Relaxed structures from a DFT study of F at the Σ3 (112)[1-10] symmetric tilt grain boundary in fcc Rh

They can include metastable forms and reference structures, such as a clean host or a free molecule. Learned potentials proposed many of the starting structures, and made any amorphous part.

A bicrystal and its third vector (FRh127), relaxed in r2SCAN:
128
Lattice="5.3749 6.5829 -0.0013 -5.3749 6.5829 -0.0013 0 -0.0051 25.2331" pbc="T T T"
Rh 0.673 1.58 0.532
Rh -2.017 8.163 0.534
Rh 0.671 8.163 0.534
Rh 3.357 8.163 0.532
Rh 2.013 6.031 1.349
Rh 4.702 6.033 1.348
Rh -3.359 6.031 1.35
Rh -0.673 6.037 1.355
Rh -2.015 3.81 1.972
Rh 0.67 3.81 1.971
Rh -2.016 10.394 1.969
Rh 0.671 10.394 1.969
Rh -0.673 1.637 2.815
Rh -3.361 8.225 2.812
Rh -0.673 8.223 2.813
Rh 2.016 8.225 2.813
Rh -4.706 6.021 3.645
Rh 3.36 6.021 3.645
Rh -2.02 6.024 3.656
Rh 0.674 6.024 3.654
Rh -0.673 3.831 4.334
Rh 2.015 3.831 4.333
Rh -0.673 10.417 4.336
Rh 2.014 10.414 4.333
Rh 0.669 1.645 5.149
Rh -2.017 8.232 5.146
Rh 0.671 8.232 5.146
Rh 3.36 8.228 5.149
Rh -3.359 6.035 5.947
Rh 2.013 6.035 5.946
Rh -0.673 6.045 5.965
Rh 4.702 6.035 5.966
Rh -2.017 3.834 6.663
Rh 0.671 3.834 6.662
Rh -2.013 10.416 6.661
Rh 0.668 10.416 6.661
Rh -0.673 1.631 7.481
Rh -3.362 8.22 7.465
Rh -0.673 8.224 7.469
Rh 2.017 8.22 7.467
Rh -4.713 6.029 8.304
Rh -2.022 6.036 8.281
Rh 0.676 6.036 8.28
Rh 3.367 6.029 8.304
Rh -0.673 3.846 8.975
Rh 2.028 3.86 8.976
Rh -0.673 10.449 8.978
Rh 2.002 10.443 8.976
Rh 0.685 1.655 9.774
Rh -2.013 8.225 9.79
Rh 0.668 8.225 9.79
Rh 3.344 8.238 9.774
Rh -3.355 6.059 10.645
Rh 2.01 6.059 10.643
Rh -0.673 6.049 10.652
Rh -2.011 3.822 11.276
Rh 0.666 3.822 11.275
Rh -2.023 10.395 11.259
Rh 0.678 10.395 11.259
F 4.703 6.239 11.426
Rh -0.673 1.686 12.049
Rh -3.353 8.289 12.076
Rh -0.673 8.29 12.078
Rh 2.008 8.289 12.077
Rh -3.362 4.988 13.142
Rh 2.017 4.988 13.141
Rh -0.673 4.992 13.155
Rh -0.673 11.527 13.151
Rh -4.703 7.128 13.975
Rh -2.017 7.118 13.961
Rh 0.672 7.118 13.961
Rh 3.358 7.128 13.976
Rh -0.673 2.76 14.567
Rh 2.013 2.757 14.58
Rh 2.016 9.34 14.58
Rh -0.673 9.351 14.581
Rh -2.015 4.928 15.433
Rh 0.67 4.928 15.431
Rh 3.354 4.923 15.439
Rh 0.676 11.506 15.437
Rh -3.358 7.124 16.26
Rh -0.673 7.129 16.257
Rh 2.013 7.124 16.262
Rh 4.702 7.125 16.264
Rh -2.014 2.736 16.946
Rh 0.669 2.736 16.945
Rh -2.016 9.317 16.949
Rh 0.671 9.317 16.949
Rh -3.361 4.92 17.765
Rh -0.673 4.918 17.766
Rh 2.016 4.92 17.764
Rh -0.673 11.503 17.764
Rh -4.703 7.115 18.569
Rh -2.017 7.115 18.567
Rh 0.671 7.115 18.567
Rh 3.358 7.115 18.57
Rh -0.673 2.735 19.278
Rh 2.015 2.736 19.277
Rh -0.673 9.318 19.279
Rh 2.015 9.319 19.277
Rh -2.015 4.929 20.086
Rh 0.67 4.929 20.085
Rh 3.359 4.929 20.087
Rh 0.671 11.512 20.085
Rh -3.359 7.115 20.898
Rh -0.673 7.115 20.899
Rh 2.014 7.115 20.899
Rh 4.702 7.114 20.899
Rh -2.016 2.721 21.589
Rh 0.671 2.721 21.587
Rh -2.017 9.304 21.588
Rh 0.672 9.304 21.588
Rh -3.361 4.924 22.419
Rh -0.673 4.924 22.419
Rh 2.015 4.924 22.418
Rh -0.673 11.506 22.419
Rh -4.704 7.093 23.259
Rh -2.016 7.093 23.263
Rh 0.67 7.093 23.263
Rh 3.359 7.093 23.261
Rh -0.673 2.733 23.889
Rh 2.015 2.733 23.886
Rh -0.673 9.316 23.886
Rh 2.014 9.316 23.886
Rh -2.016 4.862 24.701
Rh 0.67 4.862 24.7
Rh 3.357 4.862 24.7
Rh 0.672 11.445 24.699

A bicrystal and its third vector (FRh63), relaxed in r2SCAN:
64
Lattice="5.3749 0 0 2.6874 6.5829 0.0006 0 0.0022 25.2273" pbc="T T T"
Rh 0.673 1.576 0.533
Rh 3.36 1.576 0.533
Rh 4.704 6.028 1.355
Rh 7.391 6.032 1.353
Rh 3.359 3.807 1.97
Rh 6.048 3.807 1.97
Rh 2.016 1.641 2.812
Rh 4.704 1.632 2.812
Rh 3.364 6.021 3.652
Rh 6.044 6.021 3.651
Rh 2.016 3.832 4.341
Rh 4.704 3.826 4.324
Rh 3.362 1.646 5.149
Rh 6.046 1.646 5.149
Rh 4.704 6.039 5.951
Rh 7.391 6.033 5.961
Rh 3.36 3.832 6.657
Rh 6.047 3.832 6.657
Rh 2.016 1.633 7.47
Rh 4.704 1.627 7.475
Rh 3.341 6.027 8.304
Rh 6.067 6.027 8.304
Rh 2.016 3.866 8.982
Rh 4.704 3.873 8.971
Rh 0.68 1.658 9.772
Rh 3.353 1.658 9.772
Rh 4.703 6.057 10.568
Rh 3.358 3.832 11.254
Rh 6.05 3.832 11.254
F 7.392 6.281 11.478
Rh 2.016 1.695 12.051
Rh 4.704 1.73 12.053
Rh 4.704 5.014 13.119
Rh 7.391 4.962 13.151
Rh 0.673 0.567 13.977
Rh 3.36 0.567 13.977
Rh 2.016 2.784 14.566
Rh 4.704 2.785 14.567
Rh 3.364 4.944 15.434
Rh 6.043 4.944 15.434
Rh 2.016 0.555 16.264
Rh 4.704 0.562 16.259
Rh 3.359 2.754 16.942
Rh 6.048 2.754 16.942
Rh 2.016 4.939 17.759
Rh 4.704 4.935 17.763
Rh 0.673 0.551 18.566
Rh 3.36 0.551 18.566
Rh 2.016 2.753 19.274
Rh 4.704 2.754 19.269
Rh 3.359 4.947 20.082
Rh 6.048 4.947 20.082
Rh 2.016 0.548 20.897
Rh 4.704 0.552 20.895
Rh 3.361 2.738 21.584
Rh 6.047 2.738 21.584
Rh 2.016 4.94 22.415
Rh 4.704 4.939 22.415
Rh 0.673 0.527 23.257
Rh 3.36 0.527 23.257
Rh 2.016 2.749 23.883
Rh 4.704 2.75 23.883
Rh 3.362 4.878 24.695
Rh 6.046 4.878 24.695

A bicrystal and its third vector (FRh31), relaxed in r2SCAN:
32
Lattice="2.6874 0 0 0 6.5829 0.0011 0.0001 0.0043 25.2267" pbc="T T T"
Rh 0.67 1.569 0.532
Rh 2.014 6.026 1.359
Rh 0.67 3.803 1.967
Rh 2.014 1.632 2.809
Rh 0.67 6.017 3.666
Rh 2.014 3.823 4.328
Rh 0.67 1.648 5.144
Rh 2.014 6.036 5.96
Rh 0.67 3.831 6.653
Rh 2.014 1.625 7.47
Rh 0.67 6.022 8.296
Rh 2.014 3.88 8.975
Rh 0.67 1.686 9.738
Rh 0.671 3.819 11.259
F 2.016 6.249 11.423
Rh 2.014 1.713 12.027
Rh 2.015 4.981 13.139
Rh 0.671 0.588 13.989
Rh 2.014 2.795 14.552
Rh 0.671 4.948 15.441
Rh 2.014 0.558 16.268
Rh 0.671 2.758 16.936
Rh 2.014 4.94 17.762
Rh 0.671 0.556 18.566
Rh 2.014 2.759 19.27
Rh 0.671 4.948 20.084
Rh 2.014 0.554 20.896
Rh 0.671 2.74 21.583
Rh 2.014 4.943 22.416
Rh 0.671 0.529 23.259
Rh 2.014 2.752 23.883
Rh 0.671 4.878 24.697
